Relaxed structures from a DFT study of C2H5 adsorbed on Al/Sc-terminated Al3Sc(111) precovered with 13.8 Al per nm²

They can include metastable forms and reference structures, such as a clean host or a free molecule. Learned potentials proposed many of the starting structures, and made any amorphous part.

A slab (Al64C2H5Sc16), relaxed in rev-vdW-DF2 with the first 32 atoms held:
87
Lattice="11.5808 0 0 -5.7904 10.0292 0 0 0 27.5" pbc="T T F"
Sc 0 0 6
Al 2.895 0 6
Sc 5.79 0 6
Al 8.686 0 6
Al -1.448 2.507 6
Al 1.448 2.507 6
Al 4.343 2.507 6
Al 7.238 2.507 6
Sc -2.895 5.015 6
Al 0 5.015 6
Sc 2.895 5.015 6
Al 5.79 5.015 6
Al -4.343 7.522 6
Al -1.448 7.522 6
Al 1.448 7.522 6
Al 4.343 7.522 6
Al 1.448 0.836 8.364
Al 4.343 0.836 8.364
Al 7.238 0.836 8.364
Al 10.133 0.836 8.364
Sc 0 3.343 8.364
Al 2.895 3.343 8.364
Sc 5.79 3.343 8.364
Al 8.686 3.343 8.364
Al -1.448 5.85 8.364
Al 1.448 5.85 8.364
Al 4.343 5.85 8.364
Al 7.238 5.85 8.364
Sc -2.895 8.358 8.364
Al 0 8.358 8.364
Sc 2.895 8.358 8.364
Al 5.79 8.358 8.364
Al 5.786 1.692 10.734
Sc 8.677 1.675 10.733
Al -1.442 4.176 10.738
Al 1.431 4.166 10.741
Al 4.344 4.177 10.729
Al 7.225 4.175 10.744
Al -2.896 6.709 10.745
Sc -0.002 6.69 10.748
Al 2.893 6.706 10.734
Sc 5.788 6.685 10.739
Al -4.348 9.197 10.75
Al -1.47 9.188 10.738
Al 1.452 9.194 10.723
Al -0.002 1.683 10.761
Sc 2.887 1.671 10.764
Al 4.335 9.191 10.761
Sc 5.791 0.012 13.024
Sc 2.891 5.025 13.035
Sc 0.01 0.018 13.145
Al 10.127 2.515 13.145
Sc -2.89 5.03 13.056
Al 2.907 0.009 13.222
Al 8.68 0.009 13.157
Al 1.454 2.516 13.226
Al 4.37 2.532 13.184
Al 7.238 2.519 13.185
Al 0.011 5.014 13.177
Al 5.792 5.027 13.178
Al -4.343 7.525 13.152
Al -1.443 7.542 13.19
Al 1.461 7.536 13.173
Al 4.335 7.527 13.174
Al 10.03 0.839 15.492
Al 4.386 0.879 15.514
Al 7.245 0.877 15.511
Al 2.941 3.349 15.499
Al 8.686 3.323 15.529
Al -1.385 5.892 15.517
Al 1.445 5.893 15.527
Al 4.368 5.856 15.526
Al 0.027 8.329 15.514
Al 5.735 8.271 15.484
Al 0.043 3.413 15.585
Al 7.23 5.877 15.556
Al -2.79 8.311 15.609
Al 5.866 3.358 15.705
Al 2.889 8.318 15.68
Al 1.545 0.9 15.77
C 1.273 0.718 17.785
H 0.299 1.186 18.018
H -4.637 9.67 18
H 3.35 0.844 18.466
H 2.497 2.397 18.475
C 2.372 1.317 18.66
H 2.153 1.19 19.733

A slab (Al64C2H5Sc16), relaxed in rev-vdW-DF2 with the first 32 atoms held:
87
Lattice="11.5808 0 0 -5.7904 10.0292 0 0 0 27.5" pbc="T T F"
Sc 0 0 6
Al 2.895 0 6
Sc 5.79 0 6
Al 8.686 0 6
Al -1.448 2.507 6
Al 1.448 2.507 6
Al 4.343 2.507 6
Al 7.238 2.507 6
Sc -2.895 5.015 6
Al 0 5.015 6
Sc 2.895 5.015 6
Al 5.79 5.015 6
Al -4.343 7.522 6
Al -1.448 7.522 6
Al 1.448 7.522 6
Al 4.343 7.522 6
Al 1.448 0.836 8.364
Al 4.343 0.836 8.364
Al 7.238 0.836 8.364
Al 10.133 0.836 8.364
Sc 0 3.343 8.364
Al 2.895 3.343 8.364
Sc 5.79 3.343 8.364
Al 8.686 3.343 8.364
Al -1.448 5.85 8.364
Al 1.448 5.85 8.364
Al 4.343 5.85 8.364
Al 7.238 5.85 8.364
Sc -2.895 8.358 8.364
Al 0 8.358 8.364
Sc 2.895 8.358 8.364
Al 5.79 8.358 8.364
Al -0.003 1.694 10.742
Sc 2.889 1.675 10.741
Al 5.787 1.693 10.745
Al -1.447 4.178 10.749
Al 1.426 4.17 10.742
Al 4.347 4.174 10.735
Sc -0.005 6.691 10.749
Al 2.892 6.699 10.734
Sc 5.785 6.689 10.748
Al -4.337 9.192 10.735
Al -1.468 9.186 10.744
Al 1.447 9.194 10.732
Al 4.33 9.189 10.735
Sc 8.679 1.674 10.752
Al 7.222 4.171 10.76
Al -2.897 6.704 10.76
Sc 5.78 0.006 13.05
Sc 11.568 0.006 13.049
Sc 2.883 5.022 13.047
Sc 8.674 5.021 13.091
Al 2.889 0.002 13.176
Al 1.426 2.52 13.185
Al 4.337 2.511 13.176
Al 7.222 2.506 13.203
Al 10.125 2.501 13.196
Al 0.002 5.026 13.193
Al 5.777 5.021 13.191
Al -1.453 7.535 13.201
Al 1.461 7.538 13.177
Al 4.311 7.54 13.176
Al 7.226 7.531 13.192
Al 2.887 10.011 13.184
Al 10.072 0.747 15.547
Al 7.286 0.758 15.546
Al 1.47 0.861 15.514
Al 4.316 0.85 15.536
Al 2.884 3.309 15.514
Al 1.495 5.949 15.538
Al 4.288 5.953 15.527
Al 0.099 8.354 15.541
Al 5.667 8.353 15.531
Al 8.675 3.276 15.559
Al -1.391 5.893 15.558
Al 7.195 5.878 15.579
Al 0.024 3.332 15.678
Al 5.827 3.313 15.688
Al -2.847 8.339 15.689
Al 2.923 8.36 16.648
C 2.845 8.305 18.647
H 1.523 6.571 18.875
H 0.671 8.124 18.873
H 3.757 7.795 19.003
H 2.912 9.346 19.011
C 1.594 7.621 19.208
H 1.579 7.615 20.31

A slab (Al64C2H5Sc16), relaxed in rev-vdW-DF2 with the first 32 atoms held:
87
Lattice="11.5808 0 0 -5.7904 10.0292 0 0 0 27.5" pbc="T T F"
Sc 0 0 6
Al 2.895 0 6
Sc 5.79 0 6
Al 8.686 0 6
Al -1.448 2.507 6
Al 1.448 2.507 6
Al 4.343 2.507 6
Al 7.238 2.507 6
Sc -2.895 5.015 6
Al 0 5.015 6
Sc 2.895 5.015 6
Al 5.79 5.015 6
Al -4.343 7.522 6
Al -1.448 7.522 6
Al 1.448 7.522 6
Al 4.343 7.522 6
Al 1.448 0.836 8.364
Al 4.343 0.836 8.364
Al 7.238 0.836 8.364
Al 10.133 0.836 8.364
Sc 0 3.343 8.364
Al 2.895 3.343 8.364
Sc 5.79 3.343 8.364
Al 8.686 3.343 8.364
Al -1.448 5.85 8.364
Al 1.448 5.85 8.364
Al 4.343 5.85 8.364
Al 7.238 5.85 8.364
Sc -2.895 8.358 8.364
Al 0 8.358 8.364
Sc 2.895 8.358 8.364
Al 5.79 8.358 8.364
Al 5.785 1.692 10.735
Sc 8.677 1.675 10.733
Al -1.442 4.176 10.738
Al 1.431 4.166 10.741
Al 4.343 4.177 10.729
Al 7.224 4.175 10.744
Al -2.896 6.709 10.745
Sc -0.002 6.69 10.748
Al 2.893 6.706 10.734
Sc 5.788 6.686 10.739
Al -4.348 9.197 10.75
Al -1.471 9.188 10.738
Al 1.452 9.194 10.724
Al -0.002 1.683 10.761
Sc 2.887 1.671 10.764
Al 4.334 9.191 10.761
Sc 5.79 0.012 13.025
Sc 2.891 5.025 13.034
Sc 0.01 0.018 13.146
Al 10.126 2.515 13.145
Sc -2.891 5.03 13.056
Al 2.907 0.009 13.223
Al 8.68 0.01 13.158
Al 1.454 2.517 13.226
Al 4.369 2.532 13.184
Al 7.238 2.519 13.184
Al 0.011 5.014 13.177
Al 5.791 5.027 13.177
Al -4.343 7.525 13.152
Al -1.443 7.542 13.19
Al 1.461 7.536 13.173
Al 4.335 7.528 13.175
Al 10.029 0.841 15.492
Al 4.383 0.878 15.516
Al 7.243 0.877 15.511
Al 2.94 3.35 15.498
Al 8.684 3.323 15.529
Al -1.385 5.892 15.517
Al 1.445 5.893 15.527
Al 4.368 5.856 15.526
Al 0.028 8.329 15.514
Al 5.736 8.272 15.485
Al 0.041 3.412 15.585
Al 7.23 5.877 15.555
Al -2.79 8.311 15.609
Al 5.864 3.358 15.705
Al 2.89 8.318 15.68
Al 1.541 0.901 15.772
C 1.272 0.72 17.788
H 0.278 1.145 18.016
H -4.589 9.669 18.01
H 3.34 0.943 18.473
H 2.418 2.457 18.469
C 2.342 1.374 18.661
H 2.125 1.245 19.734

A slab (Al64C2H5Sc16), relaxed in rev-vdW-DF2 with the first 32 atoms held:
87
Lattice="11.5808 0 0 -5.7904 10.0292 0 0 0 27.5" pbc="T T F"
Sc 0 0 6
Al 2.895 0 6
Sc 5.79 0 6
Al 8.686 0 6
Al -1.448 2.507 6
Al 1.448 2.507 6
Al 4.343 2.507 6
Al 7.238 2.507 6
Sc -2.895 5.015 6
Al 0 5.015 6
Sc 2.895 5.015 6
Al 5.79 5.015 6
Al -4.343 7.522 6
Al -1.448 7.522 6
Al 1.448 7.522 6
Al 4.343 7.522 6
Al 1.448 0.836 8.364
Al 4.343 0.836 8.364
Al 7.238 0.836 8.364
Al 10.133 0.836 8.364
Sc 0 3.343 8.364
Al 2.895 3.343 8.364
Sc 5.79 3.343 8.364
Al 8.686 3.343 8.364
Al -1.448 5.85 8.364
Al 1.448 5.85 8.364
Al 4.343 5.85 8.364
Al 7.238 5.85 8.364
Sc -2.895 8.358 8.364
Al 0 8.358 8.364
Sc 2.895 8.358 8.364
Al 5.79 8.358 8.364
Al -0.003 1.685 10.734
Sc 2.89 1.674 10.746
Al -1.449 4.179 10.733
Al 1.434 4.175 10.734
Al 4.349 4.177 10.735
Al 7.218 4.171 10.745
Al -2.899 6.707 10.745
Al 2.892 6.709 10.742
Sc 5.784 6.69 10.742
Al -4.338 9.189 10.734
Al 1.448 9.193 10.749
Al 4.321 9.185 10.742
Al 5.789 1.689 10.76
Sc 8.68 1.676 10.751
Sc -0.007 6.688 10.752
Al -1.464 9.185 10.76
Sc 11.569 0.007 13.046
Sc 2.882 5.021 13.048
Sc 5.778 0.006 13.091
Sc 8.675 5.02 13.052
Al 2.881 0.006 13.189
Al 8.687 0.01 13.194
Al -1.435 2.523 13.183
Al 1.415 2.526 13.17
Al 4.329 2.515 13.191
Al 7.23 2.521 13.203
Al -0.009 4.996 13.185
Al 5.784 5.017 13.176
Al -1.463 7.52 13.205
Al 1.44 7.516 13.194
Al 4.322 7.534 13.185
Al 7.233 7.525 13.176
Al 1.39 0.944 15.519
Al 10.178 0.931 15.542
Al 2.766 3.338 15.525
Al 8.776 3.338 15.546
Al 1.391 5.77 15.543
Al 4.367 5.877 15.514
Al 7.213 5.863 15.537
Al 5.781 8.324 15.514
Al 4.294 0.861 15.578
Al 7.289 0.877 15.559
Al -1.396 5.766 15.553
Al -0.011 8.291 15.559
Al 5.83 3.324 15.688
Al -2.858 8.327 15.691
Al 2.921 8.346 15.678
Al -0.005 3.348 16.646
C 0.067 3.268 18.645
H 0.963 1.277 18.852
H 2.143 2.597 18.87
H -0.937 2.978 19
H 0.241 4.294 19.014
C 1.129 2.311 19.198
H 1.137 2.288 20.3

A slab (Al64C2H5Sc16), relaxed in rev-vdW-DF2 with the first 32 atoms held:
87
Lattice="11.5808 0 0 -5.7904 10.0292 0 0 0 27.5" pbc="T T F"
Sc 0 0 6
Al 2.895 0 6
Sc 5.79 0 6
Al 8.686 0 6
Al -1.448 2.507 6
Al 1.448 2.507 6
Al 4.343 2.507 6
Al 7.238 2.507 6
Sc -2.895 5.015 6
Al 0 5.015 6
Sc 2.895 5.015 6
Al 5.79 5.015 6
Al -4.343 7.522 6
Al -1.448 7.522 6
Al 1.448 7.522 6
Al 4.343 7.522 6
Al 1.448 0.836 8.364
Al 4.343 0.836 8.364
Al 7.238 0.836 8.364
Al 10.133 0.836 8.364
Sc 0 3.343 8.364
Al 2.895 3.343 8.364
Sc 5.79 3.343 8.364
Al 8.686 3.343 8.364
Al -1.448 5.85 8.364
Al 1.448 5.85 8.364
Al 4.343 5.85 8.364
Al 7.238 5.85 8.364
Sc -2.895 8.358 8.364
Al 0 8.358 8.364
Sc 2.895 8.358 8.364
Al 5.79 8.358 8.364
Al -0.004 1.688 10.74
Sc 2.888 1.676 10.731
Sc 8.685 1.674 10.736
Al -1.446 4.181 10.731
Al 1.429 4.175 10.736
Al 4.345 4.174 10.726
Al 7.218 4.169 10.737
Al -2.892 6.708 10.745
Al 2.888 6.708 10.741
Sc 5.786 6.685 10.746
Al -4.335 9.188 10.735
Al 4.321 9.181 10.741
Al 5.789 1.681 10.762
Sc -0.003 6.695 10.773
Al -1.458 9.19 10.764
Al 1.441 9.198 10.751
Sc 2.885 5.009 13.03
Sc 8.674 5.013 13.041
Sc 5.778 10.02 13.039
Al 2.882 0.002 13.143
Al 8.685 0 13.148
Al 1.435 2.502 13.178
Al 4.328 2.505 13.156
Al 7.234 2.509 13.173
Al 10.127 2.501 13.169
Al -0.009 4.984 13.195
Al 5.786 4.994 13.17
Al -1.454 7.519 13.239
Al 1.445 7.514 13.238
Al 4.33 7.508 13.188
Al 7.242 7.514 13.179
Sc -0.01 10.02 13.154
Al 10.131 0.849 15.538
Al 1.444 0.864 15.512
Al 4.246 0.892 15.494
Al 7.325 0.901 15.487
Al 2.861 3.314 15.509
Al 8.7 3.316 15.526
Al -1.434 5.833 15.513
Al 1.433 5.817 15.531
Al 7.203 5.844 15.532
Al 4.38 5.856 15.516
Al 5.789 8.294 15.51
Al -2.931 8.312 15.603
Al 2.989 8.319 15.614
Al 0.025 3.297 15.699
Al 5.824 3.352 15.653
Al -0.016 8.332 15.804
C 0.028 8.448 17.845
H 0.963 7.946 18.146
H 6.538 0.457 18.221
H -0.795 7.792 18.179
H 4.77 0.303 18.254
C -0.079 9.815 18.514
H -0.052 9.734 19.614
